Relaxed crystal structures

SnC (F-43m), relaxed in HSE06:
{"group": "F-43m", "cell": {"a": 5.027}, "sites": [["Sn", "4a", 0, 0, 0], ["C", "4c", 0.25, 0.25, 0.25]]}
